Relaxed point defects in Cd5SeS4 (R3m)

Each is one defect in a periodic cell, named by the atoms that it adds and removes. Nearby atoms may have rearranged, and its site needn't be the most stable one. Unless it was free, the lattice is the bulk crystal's, which may come from another functional.

One S vacancy (Cd35S27Se7, charge +2), relaxed in r2SCAN:
69
Lattice="-8.3812 -7.2584 0 2.0953 -10.8876 0 0 -2.4195 17.1261" pbc="T T T"
Cd -4.112 -14.473 0.036
Cd -0.074 -7.21 0.044
Cd -2.095 -3.636 0.038
Cd 0.001 -0.09 0.041
Cd -6.247 -10.894 0.068
Cd -2.097 -10.851 0.065
Cd -4.226 -7.292 0.06
S -4.186 -14.518 2.546
S -2.089 -3.623 2.55
S -6.284 -18.148 2.551
S -6.282 -10.88 2.572
S -2.095 -10.888 2.569
S -4.194 -7.263 2.565
S 0.003 -7.263 2.551
Cd -6.279 -15.73 3.36
Cd -4.19 -12.105 3.37
Cd 0.006 -12.098 3.376
Cd -6.29 -8.464 3.39
Cd -2.094 -8.466 3.367
Cd -4.181 -4.837 3.352
Cd 0 -4.844 3.355
S -6.28 -15.742 5.912
S -4.188 -12.1 5.907
S 0.019 -12.086 5.924
S -6.299 -8.46 5.935
S -2.118 -8.459 5.906
S 0.005 -4.872 5.895
S -4.162 -4.82 5.894
Cd -4.144 -16.91 6.667
Cd -6.273 -13.32 6.684
Cd -2.087 -13.293 6.684
Cd -4.201 -9.687 6.688
Cd -0.031 -9.653 6.671
Cd -2.093 -6.051 6.71
Cd 0.001 -2.474 6.667
S -6.285 -13.285 9.245
S -2.115 -13.322 9.244
S -4.149 -16.925 9.263
S -4.169 -9.694 9.25
S -0.028 -9.653 9.269
S -2.096 -6.054 9.267
S -0.008 -2.465 9.263
Cd -6.281 -18.154 9.449
Cd -4.222 -14.496 10.036
Cd -6.247 -10.876 10.041
Cd -2.096 -10.932 10.04
Cd -4.162 -7.302 10.037
Cd 0.022 -7.219 10.036
Cd -2.143 -3.641 10.031
S -4.132 -14.531 12.604
S -6.327 -10.933 12.609
S -2.129 -10.844 12.607
S -4.13 -7.284 12.604
S 0.004 -7.205 12.604
S -2.144 -3.655 12.597
Cd -4.202 -12.107 13.434
Cd -2.1 -15.809 13.513
Cd -2.01 -8.446 13.514
Cd -0.074 -4.791 13.517
Cd -6.266 -15.085 13.728
Cd -0.566 -12.406 13.727
Cd -5.729 -8.803 13.722
Se -2.057 -15.679 16.127
Se -4.19 -12.102 16.085
Se -2.158 -8.466 16.129
Se 0.022 -4.892 16.129
Se -6.284 -15.76 16.188
Se 0.038 -12.071 16.185
Se -6.325 -8.448 16.18

One S vacancy (Cd35S27Se7, charge -2), relaxed in r2SCAN:
69
Lattice="-8.3812 -7.2584 0 2.0953 -10.8876 0 0 -2.4195 17.1261" pbc="T T T"
Cd 0.011 -7.281 0.013
S -6.261 -18.144 2.484
S -4.193 -14.545 2.478
S -6.278 -10.891 2.524
S -4.185 -7.258 2.461
S -2.09 -3.611 2.517
S -2.099 -10.889 2.559
S -0.01 -7.261 2.571
Cd -4.193 -12.134 3.343
Cd -6.266 -8.466 3.34
Cd -4.185 -4.847 3.327
Cd -6.283 -15.742 3.36
Cd 0.024 -12.077 3.357
Cd -2.109 -8.469 3.391
Cd 0.003 -4.827 3.355
S -6.291 -15.749 5.909
S -4.177 -12.114 5.901
S 0.005 -12.087 5.914
S -6.263 -8.474 5.888
S -4.167 -4.845 5.88
S 0.021 -4.835 5.901
S -2.043 -8.492 5.955
Cd -4.177 -16.939 6.754
Cd -6.275 -13.327 6.752
Cd -2.08 -13.325 6.776
Cd -4.173 -9.686 6.764
Cd -2.072 -6.048 6.76
Cd 0.009 -2.409 6.767
Cd 0.051 -9.712 6.922
S -4.171 -16.952 9.263
S -6.269 -13.346 9.282
S -2.1 -13.325 9.315
S -4.154 -9.683 9.299
S -2.035 -6.03 9.295
S 0.021 -2.421 9.278
S 0.198 -9.808 9.456
Cd -6.285 -10.92 10.119
Cd -4.158 -7.226 10.119
Cd -4.186 -14.574 10.186
Cd -2.026 -10.879 10.165
Cd 0.025 -7.346 10.154
Cd -2.052 -3.599 10.189
Cd -5.923 -18.349 10.738
S -4.417 -14.763 12.715
S 0.005 -14.168 12.716
S -2.24 -10.952 12.69
S -6.291 -10.915 12.654
S -0.055 -7.19 12.679
S -4.129 -7.125 12.657
Cd -6.501 -8.282 12.893
Cd -6.69 -16.323 13.403
Cd -2.067 -15.555 13.406
Cd -4.311 -12.307 13.428
Cd 0.251 -11.449 13.411
Cd -2.136 -8.497 13.425
Cd -0.097 -4.743 13.399
Se -6.315 -8.448 15.808
Se -6.312 -15.73 16.093
Se -2.119 -15.715 16.104
Se -4.192 -12.103 16.111
Se -0.012 -12.096 16.106
Se -2.094 -8.47 16.123
Se 0.003 -4.815 16.1
Cd -6.233 -20.502 17.026
Cd -4.228 -17.009 17.016
Cd -4.279 -9.629 16.988
Cd -6.288 -13.328 17.08
Cd -2.083 -13.303 17.12
Cd -2.096 -6.03 17.072

One S vacancy (Cd35S27Se7, charge +1, atomic moments summing to 0.4 μB), loosely relaxed in r2SCAN:
69
Lattice="-8.3812 -7.2584 0 2.0953 -10.8876 0 0 -2.4195 17.1261" pbc="T T T"
Cd -4.122 -14.495 0.027
Cd -6.24 -10.902 0.035
Cd -2.094 -10.841 0.022
Cd -4.233 -7.297 0.021
Cd -0.051 -7.219 0.021
Cd -2.091 -3.633 0.013
Cd -0.006 -0.08 0.031
S -2.098 -10.883 2.547
S -4.2 -7.263 2.544
S -0.004 -7.257 2.548
S -2.094 -3.618 2.539
S -6.289 -18.151 2.557
S -4.189 -14.512 2.552
S -6.282 -10.872 2.556
Cd -6.282 -15.731 3.358
Cd -4.19 -12.1 3.371
Cd 0 -12.098 3.383
Cd -6.29 -8.463 3.399
Cd -2.096 -8.468 3.365
Cd -4.184 -4.842 3.353
Cd 0.001 -4.84 3.354
S -6.282 -15.743 5.916
S -4.187 -12.098 5.915
S 0.016 -12.085 5.933
S -6.303 -8.462 5.949
S -2.12 -8.464 5.913
S 0.008 -4.864 5.904
S -4.177 -4.822 5.904
Cd -4.159 -16.922 6.708
Cd -6.268 -13.328 6.701
Cd -2.082 -13.295 6.704
Cd -4.205 -9.69 6.715
Cd -0.024 -9.657 6.7
Cd -2.093 -6.05 6.716
Cd -0.002 -2.467 6.706
S -4.156 -16.931 9.296
S -6.281 -13.297 9.256
S -2.106 -13.315 9.258
S -4.179 -9.689 9.266
S -0.015 -9.66 9.288
S -2.09 -6.051 9.264
S -0.008 -2.449 9.293
Cd -6.276 -18.153 9.872
Cd -4.207 -14.509 10.065
Cd -6.259 -10.886 10.065
Cd -2.089 -10.92 10.064
Cd -4.157 -7.291 10.069
Cd 0.019 -7.234 10.063
Cd -2.124 -3.645 10.063
S -4.151 -14.547 12.614
S -0.019 -14.499 12.61
S -6.349 -10.917 12.611
S -2.118 -10.846 12.61
S -4.164 -7.262 12.616
S 0.02 -7.25 12.612
Cd -4.208 -12.107 13.401
Cd -2.078 -15.778 13.489
Cd -0.154 -12.158 13.548
Cd -2.036 -8.451 13.488
Cd -0.066 -4.83 13.482
Cd -6.261 -15.556 13.565
Cd -6.101 -8.586 13.559
Se -2.069 -15.678 16.118
Se -4.195 -12.099 16.059
Se -2.155 -8.465 16.119
Se 0.021 -4.884 16.112
Se -6.28 -15.761 16.163
Se 0.039 -12.065 16.152
Se -6.337 -8.448 16.155

One S vacancy (Cd35S27Se7, charge -1, atomic moments summing to 0.5 μB), relaxed in r2SCAN:
69
Lattice="-8.3812 -7.2584 0 2.0953 -10.8876 0 0 -2.4195 17.1261" pbc="T T T"
Cd 0 -7.267 0.006
S -6.269 -18.144 2.488
S -4.194 -14.535 2.478
S -6.278 -10.902 2.498
S -2.084 -10.879 2.519
S -4.194 -7.261 2.477
S -2.1 -3.621 2.54
S -0.001 -7.251 2.557
Cd -4.179 -12.117 3.329
Cd -6.276 -8.48 3.339
Cd -6.28 -15.738 3.362
Cd 0.018 -12.081 3.362
Cd -2.102 -8.466 3.377
Cd -4.2 -4.852 3.351
Cd 0.007 -4.822 3.371
S -6.279 -15.744 5.917
S -4.169 -12.109 5.888
S 0.009 -12.095 5.923
S -6.262 -8.479 5.896
S -2.035 -8.488 5.944
S -4.191 -4.864 5.911
S 0.02 -4.81 5.925
Cd -6.27 -13.315 6.738
Cd -4.161 -9.687 6.747
Cd -2.07 -6.048 6.748
Cd -4.196 -16.961 6.795
Cd -2.083 -13.33 6.762
Cd 0.017 -2.386 6.805
Cd 0.057 -9.712 6.883
S -4.223 -16.984 9.334
S -6.27 -13.331 9.279
S -2.094 -13.331 9.31
S -4.151 -9.68 9.292
S -2.046 -6.033 9.296
S 0.028 -2.355 9.345
S 0.175 -9.791 9.44
Cd -6.276 -10.907 10.104
Cd -2.04 -10.888 10.142
Cd 0.024 -7.325 10.133
Cd -4.163 -7.234 10.111
Cd -4.184 -14.564 10.159
Cd -2.047 -3.606 10.163
Cd -6.097 -18.244 10.734
S -6.308 -10.87 12.647
S -4.388 -14.695 12.699
S 0.036 -14.26 12.706
S -2.153 -10.943 12.682
S -0.024 -7.273 12.674
S -4.194 -7.149 12.655
Cd -6.53 -8.281 13.055
Cd -6.534 -16.276 13.333
Cd -2.079 -15.574 13.425
Cd -4.28 -12.223 13.435
Cd 0.286 -11.636 13.355
Cd -2.162 -8.489 13.437
Cd -0.049 -4.819 13.427
Se -6.327 -8.443 15.853
Se -6.319 -15.762 16.021
Se 0.011 -12.071 16.045
Se -2.113 -15.71 16.105
Se -4.205 -12.097 16.104
Se -2.11 -8.466 16.12
Se -0.008 -4.829 16.107
Cd -6.256 -20.517 17.044
Cd -4.228 -16.981 17.032
Cd -4.276 -9.635 17.02
Cd -6.294 -13.356 17.055
Cd -2.072 -13.281 17.081
Cd -2.107 -6.037 17.106

One Se vacancy (Cd35S28Se6, charge +2), relaxed in r2SCAN:
69
Lattice="-8.3812 -7.2584 0 2.0953 -10.8876 0 0 -2.4195 17.1261" pbc="T T T"
Cd -2.033 -10.886 0.04
Cd -2.098 -3.61 0.041
Cd -0.035 -0.046 0.045
Cd -3.751 -14.777 0.203
Cd -6.263 -10.397 0.218
Cd -0.442 -7.489 0.218
S -2.066 -10.858 2.547
S -4.192 -7.263 2.482
S -2.133 -3.626 2.549
S -6.272 -18.182 2.55
S -4.206 -14.512 2.596
S -6.279 -10.9 2.612
S 0.013 -7.246 2.609
Cd -6.286 -15.787 3.403
Cd -4.131 -12.073 3.401
Cd 0.002 -12.101 3.408
Cd -2.126 -8.454 3.438
Cd -6.255 -8.446 3.443
Cd -4.192 -4.88 3.43
Cd -0.048 -4.804 3.404
S -6.286 -15.728 5.923
S -4.187 -12.098 5.92
S 0.006 -12.091 5.926
S -2.099 -8.466 5.948
S -4.196 -4.844 5.94
S 0.002 -4.844 5.922
S -6.282 -8.461 5.952
Cd -6.281 -13.309 6.732
Cd -2.087 -13.303 6.723
Cd -4.19 -9.687 6.749
Cd 0.004 -9.677 6.745
Cd -2.094 -6.043 6.74
Cd -0.002 -2.427 6.726
Cd -4.197 -16.931 6.761
S -4.201 -16.931 9.306
S -6.282 -13.32 9.283
S -2.065 -13.291 9.265
S -4.189 -9.681 9.287
S 0.013 -9.67 9.293
S -2.121 -6.037 9.279
S 0.002 -2.456 9.268
Cd -6.286 -18.2 10.024
Cd -4.147 -14.492 10.025
Cd -0.032 -7.236 10.029
Cd -6.275 -10.9 10.061
Cd -2.089 -10.879 10.058
Cd -4.199 -7.267 10.065
Cd -2.094 -3.632 10.092
S -6.292 -18.188 12.619
S -4.151 -14.505 12.621
S -6.29 -10.863 12.626
S -2.117 -10.907 12.622
S -4.165 -7.271 12.63
S -0.028 -7.237 12.625
S -2.095 -3.631 12.654
Cd -6.281 -15.732 12.832
Cd -2.072 -15.764 13.411
Cd -4.227 -12.082 13.405
Cd -0.039 -12.1 13.405
Cd -2.092 -8.516 13.408
Cd -6.25 -8.449 13.409
Cd 0.02 -4.809 13.406
Se -2.099 -15.692 16.086
Se -4.145 -12.158 16.078
Se 0.047 -12.074 16.08
Se -6.356 -8.482 16.083
Se -2.103 -8.429 16.082
Se -0.003 -4.886 16.083
Cd -4.213 -9.699 17.059

One Se vacancy (Cd35S28Se6, charge -2), relaxed in r2SCAN:
69
Lattice="-8.3812 -7.2584 0 2.0953 -10.8876 0 0 -2.4195 17.1261" pbc="T T T"
Cd -6.563 -11.55 0.032
Cd 0.428 -6.695 0.033
S -4.269 -14.469 2.22
S -6.302 -18.111 2.501
S -2.135 -10.864 2.5
S -4.227 -7.234 2.514
S -2.136 -3.617 2.506
S -6.323 -10.861 2.585
S -0.042 -7.259 2.588
Cd -4.328 -4.758 3.199
Cd -6.249 -15.653 3.274
Cd -4.235 -12.16 3.259
Cd -0.023 -12.071 3.281
Cd -6.314 -8.451 3.332
Cd -2.133 -8.456 3.344
Cd -0.034 -4.836 3.356
S -4.191 -4.831 5.814
S -6.267 -15.728 5.868
S -4.19 -12.12 5.86
S 0.008 -12.077 5.863
S -6.282 -8.465 5.911
S -2.118 -8.472 5.923
S -0.025 -4.844 5.929
Cd -4.166 -16.924 6.712
Cd -6.291 -13.316 6.715
Cd -2.08 -13.312 6.687
Cd -4.202 -9.714 6.733
Cd 0.009 -9.659 6.716
Cd -2.125 -6.049 6.75
Cd -0.004 -2.416 6.714
S -2.033 -13.316 9.243
S -4.145 -16.953 9.263
S -6.275 -13.336 9.274
S -4.161 -9.707 9.296
S 0.017 -9.683 9.277
S -2.044 -6.082 9.32
S 0.031 -2.454 9.263
Cd -6.258 -18.169 10.092
Cd -4.146 -14.518 10.09
Cd -6.26 -10.92 10.14
Cd -2.06 -10.919 10.162
Cd -4.158 -7.281 10.158
Cd -2.057 -3.65 10.154
Cd 0.057 -7.299 10.251
S -6.239 -18.215 12.603
S -4.103 -14.521 12.599
S -6.239 -10.937 12.68
S -2.066 -10.924 12.709
S -4.124 -7.286 12.699
S -2.012 -3.643 12.701
S 0.198 -7.389 12.793
Cd -2.042 -15.722 13.535
Cd -6.26 -8.514 13.533
Cd 0.06 -4.94 13.548
Cd -4.155 -12.168 13.584
Cd 0.074 -12.094 13.58
Cd -1.998 -8.481 13.567
Cd -5.965 -15.911 13.873
Se -2.203 -15.62 16.173
Se -4.464 -12.313 16.226
Se 0.068 -11.759 16.225
Se -2.091 -8.589 16.21
Se -6.293 -8.318 16.164
Se 0 -4.887 16.192
Cd -4.848 -16.5 16.331
Cd 2.088 -13.279 17.037
Cd -2.062 -13.122 17.036
Cd -2.218 -6.084 17.042
Cd -4.308 -9.799 17.069

One Se vacancy (Cd35S28Se6, charge +1, atomic moments summing to 0.4 μB), relaxed in r2SCAN:
69
Lattice="-8.3812 -7.2584 0 2.0953 -10.8876 0 0 -2.4195 17.1261" pbc="T T T"
Cd -6.301 -11.172 0.025
Cd 0.2 -7.105 0.029
Cd -4.269 -14.454 0.05
S -6.282 -18.172 2.511
S -4.239 -14.491 2.55
S -6.291 -10.927 2.538
S -2.081 -10.858 2.52
S -4.198 -7.256 2.485
S 0.036 -7.223 2.539
S -2.127 -3.625 2.515
Cd -6.272 -8.48 3.342
Cd -2.092 -8.439 3.338
Cd -4.214 -4.85 3.341
Cd -6.3 -15.772 3.38
Cd -4.162 -12.071 3.38
Cd -0.003 -12.1 3.362
Cd -0.032 -4.814 3.388
S -6.289 -15.733 5.919
S -4.185 -12.092 5.918
S -0.001 -12.09 5.906
S -6.282 -8.466 5.89
S -2.093 -8.453 5.886
S -4.208 -4.842 5.889
S -0.007 -4.833 5.924
Cd -6.283 -13.31 6.721
Cd -2.087 -13.316 6.72
Cd -4.184 -9.67 6.723
Cd -0.009 -9.673 6.74
Cd -2.108 -6.044 6.729
Cd 0.004 -2.412 6.724
Cd -4.193 -16.944 6.75
S -4.198 -16.937 9.308
S -6.283 -13.319 9.287
S -2.084 -13.305 9.281
S -4.189 -9.677 9.277
S 0.001 -9.676 9.299
S -2.107 -6.045 9.287
S 0.003 -2.433 9.283
Cd -6.29 -18.178 10.085
Cd -4.168 -14.506 10.087
Cd -6.275 -10.901 10.087
Cd -2.096 -10.89 10.094
Cd -4.193 -7.268 10.1
Cd -0.015 -7.25 10.083
Cd -2.092 -3.632 10.109
S -6.289 -18.187 12.668
S -4.152 -14.505 12.671
S -6.281 -10.878 12.651
S -2.106 -10.907 12.658
S -4.162 -7.266 12.662
S -0.016 -7.243 12.667
S -2.09 -3.632 12.677
Cd -6.273 -15.738 13.017
Cd -2.063 -15.76 13.5
Cd -4.203 -12.078 13.506
Cd -0.034 -12.115 13.504
Cd -6.245 -8.473 13.472
Cd -2.089 -8.505 13.492
Cd 0.02 -4.811 13.487
Se -2.024 -8.518 16.141
Se -6.333 -8.39 16.127
Se 0.025 -4.997 16.133
Se -2.196 -15.624 16.152
Se -4.285 -12.19 16.154
Se 0.135 -11.971 16.152
Cd -2.013 -13.158 17.115
Cd -8.343 -9.81 17.105
Cd -4.219 -9.702 17.068
Cd -2.203 -6.061 17.102

One Se vacancy (Cd35S28Se6, charge -1, atomic moments summing to 0.5 μB), relaxed in r2SCAN:
69
Lattice="-8.3812 -7.2584 0 2.0953 -10.8876 0 0 -2.4195 17.1261" pbc="T T T"
S -4.275 -14.465 2.242
S -6.302 -18.127 2.511
S -6.327 -10.901 2.506
S -2.13 -10.855 2.505
S -4.231 -7.233 2.511
S -0.009 -7.231 2.513
S -2.15 -3.614 2.507
Cd -4.328 -4.764 3.228
Cd -6.258 -15.67 3.292
Cd -4.229 -12.142 3.282
Cd -0.029 -12.073 3.314
Cd -6.312 -8.489 3.31
Cd -2.108 -8.43 3.313
Cd -0.044 -4.826 3.358
S -4.203 -4.833 5.827
S -6.273 -15.726 5.87
S -4.189 -12.111 5.863
S -0.001 -12.086 5.887
S -6.282 -8.476 5.886
S -2.098 -8.458 5.889
S -0.017 -4.835 5.921
Cd -4.178 -16.94 6.709
Cd -6.287 -13.312 6.719
Cd -2.092 -13.318 6.71
Cd -4.185 -9.694 6.71
Cd 0.006 -9.663 6.72
Cd -2.121 -6.043 6.739
Cd -0.001 -2.409 6.73
S -4.148 -16.957 9.27
S -6.266 -13.329 9.282
S -2.056 -13.329 9.271
S -4.158 -9.7 9.276
S 0.021 -9.686 9.284
S -2.043 -6.078 9.311
S 0.028 -2.432 9.285
Cd -6.255 -18.149 10.121
Cd -4.162 -14.536 10.118
Cd -6.256 -10.907 10.123
Cd -2.066 -10.917 10.14
Cd -4.152 -7.282 10.142
Cd -2.059 -3.651 10.142
Cd 0.058 -7.294 10.215
S -6.237 -18.174 12.661
S -4.135 -14.54 12.657
S -6.244 -10.923 12.675
S -2.062 -10.925 12.695
S -4.122 -7.287 12.693
S -2.023 -3.651 12.701
S 0.172 -7.369 12.78
Cd -2.04 -15.737 13.535
Cd -6.246 -8.509 13.525
Cd -2.011 -8.492 13.55
Cd 0.06 -4.916 13.54
Cd -4.154 -12.144 13.559
Cd 0.063 -12.109 13.558
Cd -6.071 -15.843 13.813
Se -2.266 -15.636 16.173
Se -4.432 -12.237 16.208
Se 0.087 -11.855 16.213
Se -2.023 -8.577 16.202
Se -6.323 -8.287 16.163
Se 0.009 -4.954 16.192
Cd -4.861 -16.514 16.589
Cd -6.45 -13.929 17.077
Cd -2.079 -13.137 17.058
Cd -8.353 -9.717 17.068
Cd -4.28 -9.717 17.08
Cd 0.463 -9.256 17.085
Cd -2.256 -6.08 17.059

One interstitial S atom (Cd35S29Se7, charge -2), relaxed in r2SCAN:
71
Lattice="-8.3812 -7.2584 0 2.0953 -10.8876 0 0 -2.4195 17.1261" pbc="T T T"
Cd -6.328 -10.899 0.04
Cd -2.12 -10.906 0.04
Cd -0.012 -7.275 0.033
Cd -2.132 -3.663 0.031
S -4.18 -14.224 2.35
S 1.807 -11.033 2.365
S -3.968 -7.431 2.369
S -2.113 -10.893 2.55
S -2.174 -3.767 2.547
S -6.386 -10.78 2.555
S 0.116 -7.25 2.551
Cd -0.115 -12.239 3.35
Cd -4.273 -11.965 3.344
Cd -6.216 -15.747 3.393
Cd -1.961 -8.49 3.355
Cd -6.347 -8.377 3.403
Cd -4.271 -4.918 3.397
Cd -0.018 -4.842 3.385
S -4.216 -16.928 4.167
S -4.152 -12.153 5.908
S 0.007 -12.039 5.911
S -2.174 -8.496 5.915
S -0.01 -4.838 5.921
S -6.492 -15.598 6.124
S -6.319 -8.695 6.105
S -3.993 -4.754 6.107
Cd -4.206 -16.939 6.65
Cd -2.026 -13.273 6.772
Cd -6.29 -13.223 6.778
Cd -4.206 -9.778 6.775
Cd -0.092 -9.646 6.785
Cd -2.034 -6.105 6.771
Cd -0.084 -2.454 6.777
S -4.19 -16.946 9.238
S -6.272 -13.252 9.346
S -2.102 -13.285 9.34
S -4.168 -9.687 9.343
S -2.066 -6.086 9.34
S -0.042 -2.436 9.345
S -0.019 -9.712 9.352
Cd -6.264 -18.149 10.078
Cd -4.194 -14.541 10.051
Cd -6.291 -10.839 10.127
Cd -4.202 -7.255 10.076
Cd 0.045 -7.281 10.077
Cd -2.126 -3.662 10.098
Cd -2.102 -10.894 10.171
S -6.276 -18.155 12.636
S -4.196 -14.55 12.607
S -4.206 -7.264 12.634
S -0.001 -7.267 12.62
S -2.09 -3.625 12.643
S -6.291 -10.876 12.674
S -2.125 -10.89 12.698
Cd -6.297 -15.735 13.446
Cd -2.084 -15.729 13.439
Cd -0.002 -12.088 13.448
Cd -0.001 -4.858 13.447
Cd -4.216 -12.147 13.455
Cd -6.286 -8.462 13.528
Cd -2.096 -8.45 13.456
Se -6.351 -15.711 16.066
Se -2.065 -15.714 16.06
Se -4.229 -12.18 16.078
Se -0.07 -12.079 16.072
Se -6.313 -8.478 16.15
Se -2.084 -8.474 16.078
Se -0.04 -4.904 16.07
Cd -4.209 -16.874 17.038
Cd 2.008 -13.36 17.047
Cd -4.168 -9.741 17.052

One interstitial S atom (Cd35S29Se7, charge -1, atomic moments summing to 0.7 μB), relaxed in r2SCAN:
71
Lattice="-8.3812 -7.2584 0 2.0953 -10.8876 0 0 -2.4195 17.1261" pbc="T T T"
Cd -6.326 -10.885 0.015
Cd -2.122 -10.882 0.015
Cd -4.241 -7.27 0.002
Cd -0.027 -7.261 0.005
Cd -2.136 -3.65 0.013
S -4.22 -14.238 2.363
S 1.82 -10.996 2.355
S -6.405 -10.816 2.54
S -2.148 -10.842 2.538
S -4.128 -7.329 2.5
S 0.025 -7.259 2.534
S -2.161 -3.703 2.54
Cd -6.243 -15.741 3.256
Cd -0.136 -12.174 3.34
Cd -4.279 -11.955 3.348
Cd -6.461 -8.456 3.44
Cd -2.058 -8.454 3.397
Cd -0.045 -4.859 3.384
Cd -4.266 -4.763 3.442
S -6.3 -6.049 4.182
S -4.115 -12.156 5.897
S 0.049 -12.079 5.894
S -2.111 -8.509 5.944
S 0.039 -4.894 5.917
S -6.338 -15.686 5.971
S -6.288 -8.719 6.089
S -3.966 -4.758 6.096
Cd -4.074 -17.017 6.719
Cd -6.223 -13.291 6.733
Cd 0.005 -9.682 6.729
Cd -2 -13.266 6.794
Cd -4.157 -9.788 6.793
Cd -2.001 -6.111 6.799
Cd -0.052 -2.51 6.789
S -4.181 -16.946 9.268
S -6.276 -13.297 9.292
S -2.095 -13.282 9.343
S -4.173 -9.696 9.344
S 0.008 -9.701 9.29
S -2.072 -6.087 9.349
S -0.032 -2.451 9.338
Cd -6.27 -18.162 10.081
Cd -4.188 -14.528 10.08
Cd -6.289 -10.885 10.113
Cd -4.195 -7.271 10.109
Cd 0.035 -7.287 10.096
Cd -2.124 -3.662 10.112
Cd -2.079 -10.876 10.151
S -6.281 -18.156 12.632
S -4.201 -14.531 12.631
S -0.015 -7.282 12.635
S -6.296 -10.893 12.661
S -2.122 -10.883 12.682
S -4.21 -7.266 12.657
S -2.098 -3.63 12.652
Cd -6.299 -15.738 13.444
Cd -2.096 -15.728 13.446
Cd -0.009 -12.091 13.435
Cd -0.008 -4.865 13.439
Cd -4.21 -12.123 13.48
Cd -6.296 -8.48 13.506
Cd -2.11 -8.463 13.489
Se -6.357 -15.7 16.071
Se -2.079 -15.697 16.075
Se -4.232 -12.114 16.118
Se -0.071 -12.067 16.063
Se -6.339 -8.458 16.139
Se -2.137 -8.481 16.124
Se -0.045 -4.899 16.068
Cd -4.216 -16.864 17.024
Cd 1.999 -13.356 17.013

One interstitial Se atom (Cd35S28Se8, charge -2), loosely relaxed in r2SCAN:
71
Lattice="-8.3812 -7.2584 0 2.0953 -10.8876 0 0 -2.4195 17.1261" pbc="T T T"
Cd -2.102 -10.907 0.046
Cd -4.174 -14.718 0.107
Cd -8.287 -7.203 0.124
Cd -4.323 -7.203 0.102
Se -6.346 -6.133 1.604
S -6.398 -10.736 2.505
S 0.252 -7.258 2.498
S -2.192 -3.879 2.5
S -2.107 -10.893 2.569
S -4.109 -14.087 2.735
S -3.792 -7.542 2.707
S 1.589 -11.152 2.775
Cd -6.076 -15.848 3.245
Cd -6.395 -8.29 3.26
Cd -4.348 -5.039 3.266
Cd 0.008 -4.858 3.288
Cd -1.688 -8.554 3.432
Cd -0.345 -12.461 3.485
Cd -4.298 -11.758 3.457
S -6.271 -15.782 5.85
S -6.285 -8.473 5.862
S -4.206 -4.881 5.876
S 0.021 -4.856 5.856
S -0.094 -12.216 6.041
S -4.226 -12.042 6.02
S -2.002 -8.494 5.986
Cd -4.192 -16.965 6.699
Cd -6.293 -13.379 6.657
Cd 0.062 -9.768 6.705
Cd -4.168 -9.609 6.711
Cd -2.082 -6.045 6.655
Cd 0.013 -2.438 6.661
Cd -2.206 -13.394 6.781
S -6.29 -13.374 9.223
S -2.033 -6.003 9.218
S 0.012 -2.432 9.229
S -4.191 -16.938 9.254
S -2.122 -13.329 9.339
S -4.181 -9.656 9.269
S -0.029 -9.673 9.261
Cd -6.312 -18.148 10.01
Cd -6.272 -10.947 9.981
Cd -4.13 -7.209 9.991
Cd -4.214 -14.542 10.148
Cd -2.105 -10.892 10.117
Cd -0.002 -7.268 10.129
Cd -2.079 -3.613 10.117
S -6.352 -18.089 12.526
S -6.275 -10.95 12.502
S -4.088 -7.174 12.505
S -4.19 -14.502 12.683
S -2.09 -10.875 12.663
S 0.007 -7.237 12.673
S -2.086 -3.607 12.661
Cd -6.254 -8.43 13.066
Cd -6.28 -15.731 13.524
Cd -2.088 -15.717 13.53
Cd -4.203 -12.059 13.516
Cd 0.026 -12.075 13.522
Cd -2.108 -8.448 13.511
Cd 0.029 -4.794 13.511
Se -6.267 -8.481 15.575
Se -4.179 -12.06 16.149
Se -2.144 -8.492 16.145
Se 0.021 -4.794 16.149
Se -6.23 -15.778 16.157
Se -2.14 -15.757 16.163
Se 0.029 -12.137 16.157
Cd -6.264 -13.337 17.105
Cd -0.012 -9.685 17.101
Cd -2.079 -6.042 17.106

One interstitial Se atom (Cd35S28Se8, charge -1, atomic moments summing to 0.7 μB), loosely relaxed in r2SCAN:
71
Lattice="-8.3812 -7.2584 0 2.0953 -10.8876 0 0 -2.4195 17.1261" pbc="T T T"
Cd -6.29 -10.894 0.024
Cd -4.186 -7.222 0.023
Cd -4.101 -14.476 0.083
Cd -2.114 -10.739 0.079
Cd 0.158 -7.256 0.073
Cd 1.788 -11.092 0.167
Se -6.564 -6.18 0.729
S -6.306 -10.812 2.549
S -2.123 -3.72 2.547
S -2.115 -10.85 2.609
S 0.137 -7.265 2.592
S -4.132 -14.335 2.711
S -4.012 -7.337 2.66
S 1.815 -11.07 2.81
Cd -6.144 -15.834 3.268
Cd -6.3 -8.34 3.263
Cd 0.025 -4.83 3.347
Cd -4.238 -4.906 3.359
Cd -0.229 -12.282 3.539
Cd -4.23 -11.958 3.473
Cd -1.928 -8.461 3.466
S -6.281 -15.761 5.864
S -6.283 -8.467 5.862
S -4.198 -4.856 5.931
S 0.032 -4.836 5.896
S -4.212 -12.079 6.011
S -2.057 -8.473 5.999
S -0.065 -12.159 6.064
Cd -4.205 -16.956 6.712
Cd -6.295 -13.37 6.715
Cd 0.038 -9.704 6.738
Cd -4.201 -9.644 6.727
Cd -2.069 -6.023 6.693
Cd 0.025 -2.419 6.705
Cd -2.164 -13.362 6.822
S -2.021 -6.017 9.227
S -4.214 -16.955 9.253
S -6.291 -13.385 9.265
S -4.206 -9.699 9.266
S -0.033 -9.698 9.283
S -0.004 -2.45 9.261
S -2.123 -13.337 9.36
Cd -4.135 -7.231 9.927
Cd -6.313 -18.17 10.042
Cd -6.291 -10.956 10.018
Cd -2.122 -10.899 10.123
Cd -0.009 -7.295 10.14
Cd -2.097 -3.641 10.135
Cd -4.207 -14.569 10.16
S -4.133 -7.244 12.408
S -6.397 -18.174 12.575
S -6.335 -11.023 12.557
S -4.197 -14.574 12.7
S -2.152 -10.896 12.669
S -0.038 -7.339 12.678
S -2.16 -3.688 12.677
Cd -6.378 -8.566 13.119
Cd -0.06 -4.907 13.441
Cd -6.299 -15.786 13.494
Cd -0.074 -12.155 13.46
Cd -4.221 -12.136 13.493
Cd -2.203 -8.472 13.546
Cd -2.143 -15.865 13.581
Se -5.347 -7.887 15.315
Se -6.181 -15.728 16.134
Se -4.238 -12.053 16.135
Se -0.004 -12.055 16.108
Se -0.01 -4.897 16.092
Se -2.016 -15.562 16.228
Se -1.954 -8.541 16.195
Cd -2.117 -6.11 17.123
